Relaxed surfaces of Ca6Pd8CoSi3 (C2/m)

Miller indices refer to the conventional cell with roughly a = 8.6 Å, b = 16.6 Å, c = 5.0 Å, beta = 119.0°. A slab's termination, or an adsorbate's site, needn't be the most stable one. Unless it was free, the lattice is the bulk crystal's, which may come from another functional.

A (130) slab (36 Ca, 6 Co, 48 Pd and 18 Si atoms), relaxed in PBEsol:
108
Lattice="10.031 0 0 -3.6999 14.0047 0 0 0 28.4598" pbc="T T F"
Pd -0.76 6.05 7.734
Pd 1.305 10.709 7.734
Pd 6.819 1.587 7.97
Ca 6.548 4.403 7.953
Ca -1.404 8.91 8.007
Ca 0.589 13.633 8.034
Ca 1.387 4.065 8.109
Ca 3.482 8.843 8.084
Ca 5.506 13.626 8.116
Pd 3.985 4.212 9.691
Pd 2.524 6.512 9.746
Pd 7.475 6.532 9.744
Pd 6.028 8.912 9.686
Pd -0.49 11.201 9.702
Pd 4.608 11.227 9.703
Pd -2.002 13.596 9.715
Co 5.112 1.763 9.753
Si 2.838 1.892 9.835
Si 8.219 1.898 9.799
Pd -1.025 4.204 9.751
Si 0.06 6.581 9.846
Si 5.008 6.569 9.846
Pd 0.991 8.878 9.752
Si -2.942 11.237 9.818
Si 2.15 11.301 9.815
Pd 2.992 13.633 9.818
Co 0.492 1.831 9.853
Ca 6.343 4.053 11.293
Ca 1.361 4.122 11.407
Ca -1.624 8.794 11.398
Ca 3.416 8.797 11.413
Ca 0.452 13.463 11.381
Ca 5.54 13.469 11.411
Pd 3.999 2.558 11.984
Pd 9.032 2.578 12.002
Pd 0.974 7.293 12.039
Pd 5.984 7.291 12.029
Pd -1.887 11.915 11.994
Pd 3.159 11.913 11.996
Ca 6.556 1.009 12.53
Ca 1.545 1.038 12.587
Ca -1.411 5.707 12.568
Ca 3.648 5.718 12.593
Ca 0.738 10.342 12.56
Ca 5.764 10.339 12.587
Pd 3.96 0.952 14.23
Pd 8.976 0.952 14.23
Si 0.002 3.301 14.23
Pd 2.514 3.314 14.226
Si 5.018 3.299 14.216
Pd 7.511 3.303 14.196
Co -0.39 7.949 14.232
Si 2.11 7.954 14.23
Co 4.61 7.958 14.228
Si 7.126 7.954 14.23
Pd -1.786 10.243 14.206
Pd 3.229 10.243 14.208
Si -0.797 12.609 14.244
Pd 1.707 12.593 14.233
Si 4.218 12.607 14.23
Pd 0.992 5.665 14.252
Pd 6.006 5.664 14.254
Pd -3.29 12.605 14.264
Ca 1.364 0.894 15.929
Ca 6.375 0.865 15.872
Ca 3.483 5.566 15.9
Ca 8.488 5.569 15.873
Ca 0.573 10.19 15.866
Ca 5.632 10.201 15.892
Pd -1.764 8.617 16.43
Pd 3.246 8.615 16.421
Pd 1.062 3.995 16.464
Pd 6.108 3.993 16.465
Pd 0.222 13.35 16.476
Pd 5.22 13.33 16.458
Ca 8.711 2.439 17.049
Ca 0.805 7.11 17.047
Ca 3.768 2.445 17.079
Ca 5.845 7.114 17.062
Ca 2.859 11.786 17.052
Ca -2.123 11.854 17.167
Si 5.083 0.012 18.625
Co 7.429 0.072 18.607
Pd 1.228 2.275 18.641
Si 2.071 4.607 18.644
Si 7.162 4.671 18.642
Si -0.788 9.339 18.613
Si 4.16 9.327 18.614
Si 9.732 0.005 18.661
Co 2.808 0.14 18.707
Pd 6.222 2.312 18.744
Pd 3.229 7.029 18.708
Pd 1.697 9.396 18.714
Pd 6.777 9.376 18.716
Pd 5.245 11.704 18.709
Pd -0.387 4.681 18.757
Pd 4.711 4.707 18.757
Pd -1.807 6.995 18.774
Pd 0.236 11.696 18.769
Ca 8.746 2.282 20.343
Ca 3.631 2.275 20.426
Ca 0.739 7.064 20.376
Ca 2.833 11.843 20.351
Pd 1.102 0.316 20.49
Ca 5.624 6.998 20.453
Ca -2.328 11.505 20.507
Pd 2.916 5.198 20.726
Pd 4.981 9.857 20.726

A (130) slab (18 Ca, 3 Co, 24 Pd and 9 Si atoms), relaxed in PBEsol with the first 24 atoms held:
54
Lattice="5.0155 0 0 1.3156 14.0047 0 0 0 28.9208" pbc="T T F"
Pd 3.166 2.074 11.937
Pd 5.34 6.71 11.905
Pd 2.306 11.442 11.969
Ca 0.774 0.503 12.521
Ca 2.884 5.192 12.493
Ca 4.962 9.884 12.533
Pd 3.23 0.391 14.146
Pd 3.823 7.449 14.145
Pd 1.713 2.749 14.188
Si 4.221 2.756 14.179
Pd 5.276 5.099 14.166
Si 1.316 7.443 14.154
Pd 2.306 9.807 14.187
Si 3.426 12.102 14.166
Co 5.934 12.102 14.166
Ca 0.574 0.314 15.8
Ca 2.652 5.006 15.84
Ca 4.762 9.695 15.812
Pd 5.212 3.488 16.428
Pd 2.371 8.125 16.396
Pd 4.545 12.761 16.364
Ca 2.852 1.931 16.991
Ca 4.995 6.554 16.98
Ca 2.09 11.243 16.952
Pd 3.145 5.588 7.742
Ca 0.598 3.857 7.994
Ca 2.694 8.354 8.029
Pd 4.647 1.424 9.695
Pd 3.02 3.739 9.708
Co 1.649 5.979 9.739
Si 4.327 6.089 9.726
Pd 5.314 8.382 9.674
Pd 3.804 10.615 9.733
Si 2.099 1.424 9.785
Si 1.336 10.682 9.814
Pd 2.32 13.082 9.756
Ca 4.763 12.982 11.074
Ca 0.508 3.636 11.326
Ca 2.682 8.263 11.322
Si 1.242 4.171 18.599
Co 3.921 4.237 18.649
Pd 2.505 6.467 18.646
Si 3.415 8.82 18.554
Si 5.472 13.416 18.565
Pd 2.97 13.472 18.551
Pd 0.177 1.866 18.653
Pd 0.93 8.851 18.695
Pd 4.482 11.121 18.678
Ca 4.99 6.617 20.32
Ca 2.021 11.216 20.323
Ca 2.529 1.428 20.372
Pd 4.976 0.091 20.706
Pd 2.418 4.547 20.654
Ca 4.969 3.335 21.43

A (110) slab (24 Ca, 4 Co, 32 Pd and 12 Si atoms), relaxed in PBEsol:
72
Lattice="9.3594 0 0 -2.2618 9.7727 0 0 0 28.7163" pbc="T T F"
Pd 4.488 8.075 7.801
Ca 5.498 0.939 8.241
Ca 0.786 4.82 8.248
Ca -0.263 9.608 8.27
Ca 4.201 5.497 8.584
Pd 8.429 0.202 8.69
Pd 7.213 4.947 8.714
Si 6.639 7.481 8.776
Pd 2.019 7.603 8.777
Si 7.968 2.637 8.89
Pd 3.189 2.654 8.967
Pd -0.52 7.064 9.775
Pd 0.726 2.207 9.917
Ca 4.151 8.427 10.59
Ca 5.389 3.433 10.67
Co 2.194 4.143 10.794
Si 2.939 1.241 10.904
Si 1.724 6.376 10.895
Pd 6.362 6.384 10.934
Co 1.066 8.74 10.924
Pd 7.538 1.487 10.995
Ca -0.815 4.487 11.213
Ca -1.957 9.314 11.187
Pd 3.919 5.763 11.996
Pd 5.062 0.849 12.064
Ca 0.48 2.304 12.925
Ca -0.652 7.213 12.949
Pd 2.617 0.269 13.192
Pd 1.481 5.187 13.158
Si 6.133 5.215 13.232
Pd 5.553 7.656 13.22
Si 7.274 0.314 13.279
Pd 6.679 2.762 13.254
Ca 3.596 3.246 13.409
Ca 2.481 8.113 13.434
Pd -0.984 4.653 14.348
Pd -2.121 9.538 14.368
Ca 4.92 1.172 15.307
Ca 3.773 6.078 15.282
Si 1.242 4.104 15.438
Pd 1.837 1.657 15.462
Pd 5.899 4.149 15.524
Pd 0.702 6.535 15.497
Si 0.122 8.976 15.484
Pd 4.773 9.004 15.559
Ca 8.037 2.114 15.791
Ca 6.907 6.978 15.768
Pd 3.454 3.57 16.652
Pd 2.335 8.428 16.72
Ca 8.211 4.877 17.529
Ca 7.07 9.704 17.503
Pd 0.978 2.932 17.721
Si 5.577 3.178 17.812
Co 5.188 5.452 17.793
Pd -0.107 7.807 17.782
Si 4.53 7.815 17.821
Co 6.323 0.276 17.922
Ca 3.128 0.986 18.046
Ca 2.103 5.764 18.126
Pd 7.79 2.211 18.8
Pd 6.775 7.127 18.941
Pd 5.327 1.764 19.75
Si 0.548 1.782 19.827
Pd 4.235 6.588 19.94
Si -0.384 6.71 19.94
Pd 0.088 4.216 20.026
Pd -0.958 9.244 20.002
Ca 2.054 8.694 20.132
Ca 6.517 4.583 20.447
Ca 3.018 3.48 20.476
Ca 5.468 9.371 20.468
Pd 1.766 6.116 20.915

A (001) slab (36 Ca, 6 Co, 48 Pd and 18 Si atoms), relaxed in PBEsol:
108
Lattice="9.3594 0 0 -1.4201 15.3035 0 0 0 28.1395" pbc="T T F"
Pd -0.495 11.073 7.648
Pd 4.93 3.576 7.666
Ca 7.015 1.391 7.932
Ca 0.853 14.047 7.914
Ca 2.08 3.99 7.957
Ca 6.34 6.371 8.01
Ca 1.544 9.008 8.01
Ca 5.986 11.518 8.014
Co 0.418 0.855 8.296
Pd 4.735 0.03 9.581
Pd 2.37 1.532 9.557
Pd -0.078 2.852 9.567
Pd -0.688 7.646 9.58
Pd 6.135 8.919 9.604
Pd 3.773 10.228 9.598
Pd 1.335 11.609 9.566
Si 4.549 2.546 9.724
Pd 6.733 3.968 9.659
Pd 1.767 6.481 9.739
Si 8.321 10.081 9.677
Pd 8.173 12.679 9.745
Si 3.475 12.753 9.698
Pd 5.622 13.97 9.702
Si -0.429 5.218 9.773
Pd 4.263 5.235 9.754
Si 3.937 7.691 9.941
Si 7.766 15.021 9.96
Ca 1.134 14.273 11.234
Ca 7.067 1.495 11.263
Ca 6.524 6.579 11.333
Ca 1.588 9.159 11.293
Ca 2.132 4.071 11.36
Ca 6.03 11.657 11.376
Pd 3.906 1.49 11.865
Pd 8.362 4.048 11.906
Pd 7.835 9.099 11.872
Pd 2.923 11.676 11.861
Co 3.409 6.584 11.951
Co 7.343 14.166 11.984
Ca 0.791 1.501 12.347
Ca 5.224 4.062 12.441
Ca 4.734 9.143 12.418
Ca -0.199 11.729 12.379
Ca 4.288 14.268 12.386
Ca 0.344 6.61 12.456
Pd 7.999 0.384 13.993
Pd 5.067 6.752 14.02
Pd 2.607 8.04 14.005
Pd 2.121 13.132 14.036
Pd -0.335 14.408 13.981
Si 3.3 0.385 14.059
Pd 5.534 1.646 14.07
Pd 3.068 2.908 14.147
Si 7.767 2.907 14.08
Si 2.856 5.484 14.069
Pd 7.527 5.464 14.103
Si 7.297 8.017 14.087
Pd 0.144 9.298 14.07
Si 2.35 10.578 14.052
Pd 7.041 10.556 14.135
Pd 4.581 11.844 14.119
Si 6.791 13.112 14.07
Pd 0.622 4.188 14.158
Ca 4.914 9.452 15.721
Ca -0.056 11.986 15.683
Ca 4.423 14.534 15.698
Ca 0.917 1.791 15.793
Ca 5.359 4.327 15.754
Ca 0.487 6.867 15.76
Co 2.305 4.429 16.155
Co 6.238 12.012 16.188
Pd 1.285 14.547 16.234
Pd 7.162 1.802 16.275
Pd 6.724 6.919 16.279
Pd 1.812 9.496 16.267
Ca 3.617 6.939 16.764
Ca 8.06 9.436 16.846
Ca 3.123 12.016 16.806
Ca 7.515 14.524 16.78
Ca 4 1.797 16.877
Ca 8.513 4.323 16.906
Si 1.881 3.574 18.18
Si 5.71 10.905 18.199
Si 6.518 0.746 18.416
Pd 4.025 4.625 18.438
Si 6.172 5.842 18.441
Pd 1.475 5.916 18.394
Pd 7.88 12.114 18.4
Si 0.717 13.377 18.366
Pd 5.384 13.361 18.386
Pd 5.874 8.367 18.542
Si 1.326 8.514 18.463
Pd 3.512 9.677 18.535
Pd 2.914 14.628 18.481
Pd 1.786 0.44 18.573
Pd 8.697 1.76 18.583
Pd 6.333 3.262 18.558
Pd 8.312 6.987 18.574
Pd 0.976 10.95 18.56
Co 1.29 2.437 19.844
Ca 3.661 7.078 20.126
Ca 8.103 9.588 20.13
Ca 3.307 12.225 20.129
Ca 4.052 1.901 20.207
Ca 8.794 4.549 20.226
Ca 7.567 14.606 20.182
Pd 0.782 7.522 20.491
Pd 4.717 15.02 20.474

A (20-1) slab (36 Ca, 6 Co, 48 Pd and 18 Si atoms), relaxed in PBEsol:
108
Lattice="9.5001 0 0 0 16.6159 0 0 0 26.9243" pbc="T T F"
Ca 8.17 8.308 7.726
Ca 8.018 2.795 7.828
Si 0.092 5.563 7.76
Si 0.092 11.053 7.76
Ca 8.018 13.821 7.828
Ca 2.993 0 7.927
Si 9.285 0 7.932
Ca 3.242 5.52 7.922
Ca 3.242 11.096 7.922
Pd 7.911 5.595 9.441
Pd 1.011 6.976 9.449
Pd 1.011 9.64 9.449
Pd 7.911 11.021 9.441
Pd 0.838 1.422 9.524
Pd 0.91 4.12 9.463
Pd 0.91 12.496 9.463
Pd 0.838 15.193 9.524
Co 7.815 0 9.609
Pd 5.665 1.382 9.569
Pd 3.271 2.737 9.574
Pd 5.599 4.141 9.572
Pd 5.462 6.952 9.606
Pd 5.462 9.664 9.606
Pd 5.599 12.475 9.572
Pd 3.271 13.879 9.574
Pd 5.665 15.234 9.569
Co 3.218 8.308 9.768
Ca 8.055 8.308 10.884
Ca 3.329 0 10.989
Ca 8.015 2.75 10.965
Ca 3.254 5.549 11.011
Ca 3.254 11.067 11.011
Ca 8.015 13.865 10.965
Si 6.403 0 11.548
Si 1.709 2.771 11.509
Si 6.414 5.558 11.461
Si 6.414 11.058 11.461
Si 1.709 13.845 11.509
Si 1.696 8.308 11.558
Ca 0.059 0 11.906
Ca 0.097 5.549 11.875
Ca 0.097 11.067 11.875
Ca 4.87 2.758 11.974
Ca 4.823 8.308 12.022
Ca 4.87 13.857 11.974
Pd 2.61 1.382 13.417
Pd 7.353 6.93 13.378
Pd 7.353 9.686 13.378
Pd 2.61 15.233 13.417
Co 4.936 0 13.473
Pd 7.195 1.378 13.546
Pd 0.137 2.75 13.457
Pd 2.524 4.154 13.462
Pd 7.274 4.154 13.462
Pd 4.91 5.558 13.468
Pd 2.438 6.925 13.507
Co 0.112 8.308 13.451
Pd 2.438 9.69 13.507
Pd 4.91 11.058 13.468
Pd 2.524 12.462 13.462
Pd 7.274 12.462 13.462
Pd 0.137 13.866 13.457
Pd 7.195 15.238 13.546
Ca 0.224 0 14.902
Ca 4.951 2.759 15.049
Ca 0.178 5.549 14.95
Ca 4.989 8.308 15.018
Ca 0.178 11.066 14.95
Ca 4.951 13.857 15.049
Si 3.352 0 15.366
Si 3.339 5.537 15.415
Si 8.145 8.308 15.377
Si 3.339 11.079 15.415
Si 8.134 2.75 15.463
Si 8.134 13.866 15.463
Ca 1.794 2.759 15.913
Ca 1.719 8.308 15.935
Ca 1.794 13.856 15.913
Ca 6.493 0 16.04
Ca 6.533 5.558 15.96
Ca 6.533 11.058 15.96
Co 1.83 0 17.156
Pd 9.086 1.356 17.318
Co 6.733 8.308 17.315
Pd 9.086 15.26 17.318
Pd 8.948 4.167 17.352
Pd 1.777 5.571 17.351
Pd 4.209 6.885 17.4
Pd 8.883 6.926 17.355
Pd 4.209 9.73 17.4
Pd 8.883 9.69 17.355
Pd 1.777 11.045 17.351
Pd 8.948 12.449 17.352
Pd 4.036 1.332 17.476
Pd 6.637 2.713 17.483
Pd 4.138 4.188 17.462
Pd 4.138 12.428 17.462
Pd 6.637 13.902 17.483
Pd 4.036 15.283 17.476
Ca 1.806 2.788 19.002
Ca 2.054 8.308 18.997
Si 5.263 8.308 18.992
Ca 1.806 13.828 19.002
Ca 6.53 5.513 19.097
Ca 6.53 11.103 19.097
Ca 6.378 0 19.198
Si 4.956 2.745 19.165
Si 4.956 13.871 19.165

A (11-1) slab (36 Ca, 6 Co, 48 Pd and 18 Si atoms), relaxed in PBEsol with the first 44 atoms held:
108
Lattice="9.57 0 0 3.1843 13.7012 0 0 0 29.4179" pbc="T T F"
Ca 7.925 4.372 11.956
Ca 4.732 11.223 11.956
Pd 0.815 2.263 12.287
Pd 7.193 9.114 12.287
Pd 5.593 2.316 12.354
Pd 2.4 9.166 12.354
Ca 3.172 0.269 12.757
Ca 9.549 7.119 12.757
Si 0 0 13.142
Pd 3.189 3.425 13.142
Si 6.377 6.851 13.142
Pd 9.566 10.276 13.142
Ca 3.205 6.582 13.527
Ca 9.582 13.432 13.527
Pd 10.354 4.535 13.93
Pd 7.161 11.385 13.93
Pd 5.562 4.587 13.997
Pd 11.939 11.438 13.997
Ca 8.022 2.479 14.328
Ca 4.829 9.329 14.328
Si 4.822 2.247 14.739
Si 11.199 9.098 14.739
Pd 7.954 5.702 14.789
Pd 4.761 12.553 14.789
Ca 1.606 1.958 15.109
Ca 7.983 8.809 15.109
Co 5.616 6.787 15.531
Pd 10.401 6.787 15.531
Pd 7.208 13.637 15.531
Co 11.993 13.637 15.531
Ca 3.249 4.765 15.952
Ca 9.626 11.615 15.952
Pd 6.471 1.021 16.272
Si 9.603 4.476 16.322
Pd 3.278 7.871 16.272
Si 6.41 11.326 16.322
Ca 6.403 4.244 16.733
Ca 3.21 11.095 16.733
Pd 8.863 2.136 17.064
Pd 4.071 2.188 17.131
Pd 5.67 8.986 17.064
Pd 10.448 9.039 17.131
Ca 1.65 0.141 17.534
Ca 8.027 6.992 17.534
Pd 2.373 2.188 7.818
Ca 10.927 7.169 7.848
Pd 3.747 9.059 7.797
Ca 4.454 0.244 7.861
Ca 4.884 6.484 8.292
Pd 4.774 3.348 8.524
Ca 11.264 13.448 8.528
Pd 11.09 10.373 8.57
Si 1.502 0.203 8.766
Si 7.86 6.886 8.773
Ca 6.36 9.705 9.148
Pd 2.456 4.639 9.186
Pd 3.905 11.565 9.214
Ca 9.567 2.932 9.284
Pd 7.061 4.644 9.282
Pd 8.805 11.54 9.262
Si 6.38 2.342 9.985
Si 3.158 9.201 10.016
Pd 9.565 5.809 10.055
Pd 6.33 12.658 10.06
Ca 9.467 8.947 10.323
Ca 3.172 2.103 10.432
Pd 5.572 0.121 10.656
Pd 2.392 6.942 10.669
Co 0.685 0.091 10.829
Co 7.084 6.961 10.857
Ca 4.78 4.972 11.116
Ca 11.149 11.784 11.166
Pd 8.024 1.197 11.386
Pd 4.833 8.055 11.396
Si 1.589 4.592 11.58
Si 7.937 11.434 11.587
Si 4.851 6.733 17.817
Si 11.259 13.601 17.805
Pd 1.628 3.233 17.99
Pd 8.02 10.082 18.02
Ca 1.658 6.363 18.328
Ca 8.056 13.253 18.281
Pd 8.847 4.348 18.716
Pd 5.68 11.237 18.697
Pd 3.989 4.407 18.888
Pd 10.408 11.209 18.874
Ca 3.314 9.23 18.972
Ca 6.504 2.418 19.231
Si 3.261 2.079 19.417
Pd 6.38 5.585 19.474
Si 9.669 8.98 19.511
Pd 3.209 12.417 19.542
Co 10.411 13.457 19.92
Co 4.01 6.759 20.011
Ca 6.45 8.405 20.187
Pd 8.93 6.75 20.268
Ca 9.645 1.583 20.367
Pd 5.693 13.525 20.351
Pd 5.077 0.709 20.831
Pd 11.373 7.812 20.837
Si 8.031 4.59 20.926
Si 4.83 11.192 20.908
Ca 7.891 11.563 20.943
Ca 1.539 4.801 21.12
Pd 3.006 2.365 21.646
Pd 4.098 9.004 21.566
Ca 11.472 10.93 21.604
Ca 5.017 4.668 21.746

A (100) slab (18 Ca, 3 Co, 24 Pd and 9 Si atoms), relaxed in PBEsol with the first 24 atoms held:
54
Lattice="5.0155 0 0 0 16.6159 0 0 0 26.2943" pbc="T T F"
Pd 4.618 2.742 11.268
Si 2.11 2.754 11.268
Si 2.11 8.308 11.268
Co 4.618 8.308 11.268
Si 2.11 13.862 11.268
Pd 4.618 13.874 11.268
Ca 0.774 5.556 12.229
Ca 0.774 11.06 12.229
Ca 0.742 0 12.272
Pd 3.166 4.154 13.147
Pd 3.23 6.93 13.103
Pd 3.23 9.686 13.103
Pd 3.166 12.462 13.147
Pd 3.101 1.378 13.191
Pd 3.101 15.238 13.191
Ca 0.574 8.308 14.022
Ca 0.542 2.752 14.065
Ca 0.542 13.864 14.065
Co 1.713 0 15.026
Si 4.221 0 15.026
Pd 1.713 5.566 15.026
Si 4.221 5.554 15.026
Pd 1.713 11.05 15.026
Si 4.221 11.062 15.026
Co 2.685 0 7.835
Si 4.941 0 7.814
Ca 3.584 2.694 8.232
Ca 3.584 13.922 8.232
Ca 3.584 8.308 8.476
Pd 1.122 1.422 9.366
Pd 1.122 15.194 9.366
Pd 1.109 4.2 9.5
Pd 1.109 12.416 9.5
Pd 1.025 6.907 9.56
Pd 1.025 9.709 9.56
Ca 3.467 5.507 10.289
Ca 3.467 11.109 10.289
Ca 3.452 0 10.362
Ca 2.931 2.734 15.992
Ca 2.845 8.308 16.01
Ca 2.931 13.882 15.992
Pd 0.384 1.349 16.833
Pd 0.187 6.971 16.804
Pd 0.187 9.645 16.804
Pd 0.384 15.267 16.833
Pd 0.286 4.206 16.895
Pd 0.286 12.41 16.895
Ca 2.775 5.506 18.054
Ca 2.775 11.11 18.054
Ca 2.879 0 18.163
Si 1.263 2.771 18.535
Si 1.263 13.845 18.535
Pd 3.714 2.788 18.689
Pd 3.714 13.827 18.689

A (33-1) slab (30 Ca, 5 Co, 40 Pd and 15 Si atoms), relaxed in PBEsol with the first 24 atoms held:
90
Lattice="9.3594 0 0 0.577 13.1665 0 0 0 27.7245" pbc="T T F"
Si 3.799 3.957 12.6
Pd 8.462 4.036 12.59
Pd 2.418 8.347 12.593
Si 7.098 8.347 12.593
Si 1.037 12.736 12.586
Pd 5.733 12.657 12.596
Ca 3.032 1.104 13.847
Ca 6.338 5.545 13.824
Ca 9.625 9.884 13.831
Pd 9.243 1.657 13.851
Ca 6.149 2.156 13.903
Pd 1.564 3.85 13.864
Pd 3.244 6.044 13.876
Ca 9.456 6.596 13.88
Pd 4.885 8.317 13.867
Co 6.532 10.434 13.864
Ca 3.439 10.984 13.896
Pd 8.179 12.55 13.86
Pd 4.025 3.664 15.137
Si 8.688 3.743 15.127
Si 2.668 8.131 15.142
Pd 7.332 8.21 15.132
Pd 1.287 12.52 15.134
Si 5.967 12.52 15.134
Si 9.136 0.347 7.796
Pd 7.911 4.302 7.769
Si 6.427 8.79 7.771
Pd 4.477 0.139 7.871
Ca 2.203 2.027 7.871
Ca 8.766 10.651 8.007
Ca 5.516 5.964 8.228
Ca 5.811 2.535 8.639
Ca 9.004 6.908 8.594
Ca 2.997 11.466 8.596
Pd 6.007 10.898 8.837
Co 8.777 2.224 8.934
Pd 4.276 8.652 8.867
Pd 7.624 13.11 8.888
Pd 1.016 4.298 8.991
Pd 2.611 6.518 8.989
Pd 3.556 4.178 10
Si 8.147 4.277 10.13
Pd 6.869 8.41 10.067
Si 2.153 8.581 10.114
Pd 0.826 12.987 10.067
Si 5.429 12.983 10.158
Ca 1.372 2.33 11.188
Pd 9.319 8.331 11.239
Pd 1.597 10.641 11.237
Ca 7.947 11.095 11.224
Ca 7.508 1.382 11.319
Pd 4.41 1.891 11.33
Pd 5.999 4.135 11.29
Co 7.694 6.268 11.303
Ca 4.631 6.757 11.268
Ca 4.738 10.079 11.3
Pd 3.277 12.785 11.329
Ca 1.397 5.696 11.361
Ca 5.041 6.345 16.27
Co 4.8 1.391 16.415
Ca 1.747 2.001 16.386
Pd 6.499 3.557 16.429
Pd 8.101 5.814 16.389
Pd 0.426 8.073 16.413
Ca 5.158 9.764 16.402
Ca 8.31 10.81 16.399
Ca 7.864 0.936 16.47
Pd 2.125 10.197 16.534
Pd 3.748 12.504 16.517
Ca 1.702 5.415 16.706
Si 7.556 7.923 17.535
Si 4.342 3.347 17.552
Si 1.555 12.271 17.629
Pd 8.967 3.467 17.675
Pd 2.941 7.827 17.742
Pd 6.185 12.446 17.674
Co 4.082 5.459 18.45
Pd 5.452 7.651 18.7
Pd 0.542 1.172 18.76
Pd 2.169 3.459 18.772
Pd 7.004 9.926 18.836
Pd 8.776 12.184 18.879
Ca 0.54 9.366 19.001
Ca 6.989 5.232 19.054
Ca 3.5 0.849 19.187
Ca 4.105 10.253 19.329
Ca 7.016 1.698 19.547
Pd 4.76 3.497 19.885
Si 6.591 12.003 19.952
Ca 2.684 6.012 20.271

A (100) slab (36 Ca, 6 Co, 48 Pd and 18 Si atoms), relaxed in PBEsol:
108
Lattice="5.0155 0 0 0 33.2317 0 0 0 26.2943" pbc="T T F"
Pd 2.609 5.605 7.605
Pd 2.6 27.638 7.596
Co 2.659 0.008 7.841
Si 4.895 0.01 7.833
Si 0.048 5.596 7.766
Si 0.042 27.648 7.756
Ca 3.512 2.762 8.093
Ca 3.506 30.488 8.091
Ca 3.478 8.281 8.287
Ca 3.452 24.957 8.271
Ca 3.664 13.828 8.398
Ca 3.645 19.384 8.386
Pd 1.095 1.409 9.378
Pd 1.005 4.134 9.39
Pd 0.991 29.109 9.384
Pd 1.089 31.837 9.376
Pd 0.938 6.991 9.484
Pd 1.158 12.426 9.509
Pd 1.169 15.257 9.499
Pd 1.156 17.967 9.495
Pd 1.135 20.796 9.497
Pd 0.917 26.245 9.472
Pd 1.023 9.721 9.591
Pd 1 23.514 9.576
Ca 3.391 5.512 10.297
Ca 3.493 11.025 10.309
Ca 3.501 16.612 10.328
Ca 3.469 22.2 10.286
Ca 3.374 27.728 10.284
Ca 3.428 0.009 10.354
Pd 4.588 2.759 11.239
Co 4.563 8.285 11.212
Pd 4.6 13.863 11.246
Pd 4.579 19.362 11.233
Co 4.541 24.945 11.187
Pd 4.57 30.482 11.225
Si 2.111 2.756 11.288
Si 2.192 8.314 11.275
Si 2.143 13.844 11.276
Si 2.13 19.378 11.273
Si 2.188 24.912 11.254
Si 2.102 30.493 11.288
Ca 0.758 5.549 12.222
Ca 0.782 22.156 12.236
Ca 0.738 27.682 12.206
Ca 0.722 0.002 12.281
Ca 0.805 11.071 12.256
Ca 0.759 16.616 12.313
Pd 3.166 4.154 13.147
Pd 3.23 6.918 13.104
Pd 3.243 9.688 13.099
Pd 3.166 20.77 13.147
Pd 3.222 23.547 13.098
Pd 3.212 26.31 13.101
Pd 3.138 29.077 13.134
Pd 3.101 1.39 13.19
Pd 3.193 12.463 13.161
Pd 3.119 15.229 13.193
Pd 3.109 17.993 13.196
Pd 3.088 31.851 13.195
Ca 0.594 8.306 14.014
Ca 0.557 24.924 13.981
Ca 0.511 30.468 14.038
Ca 0.557 2.759 14.072
Ca 0.578 13.858 14.089
Ca 0.533 19.384 14.058
Si 4.22 5.552 15.006
Si 4.229 11.047 15.007
Si 4.143 16.627 15.041
Si 4.201 22.162 15.021
Pd 1.731 27.677 15.048
Si 4.188 27.696 15.018
Si 4.139 33.225 15.02
Co 1.768 0.023 15.082
Pd 1.743 5.548 15.055
Pd 1.761 11.057 15.07
Co 1.79 16.594 15.108
Pd 1.752 22.177 15.062
Ca 2.903 8.299 15.94
Ca 2.94 2.796 15.998
Ca 2.957 13.811 16.01
Ca 2.862 19.34 16.008
Ca 2.83 24.928 15.966
Ca 2.838 30.515 15.985
Pd 0.316 18.026 16.718
Pd 0.293 31.819 16.703
Pd 0.378 1.317 16.811
Pd 0.398 15.294 16.822
Pd 0.18 20.744 16.797
Pd 0.16 23.573 16.799
Pd 0.147 26.282 16.796
Pd 0.158 29.114 16.785
Pd 0.311 4.174 16.904
Pd 0.221 6.899 16.916
Pd 0.226 9.703 16.918
Pd 0.324 12.431 16.91
Ca 2.686 22.156 17.908
Ca 2.667 27.712 17.897
Ca 2.853 0.027 18.007
Ca 2.879 16.583 18.024
Ca 2.819 5.546 18.202
Ca 2.825 11.052 18.203
Si 1.268 2.712 18.529
Si 1.436 8.298 18.461
Co 3.672 8.3 18.453
Si 1.273 13.892 18.538
Pd 3.722 2.703 18.689
Pd 3.731 13.902 18.698
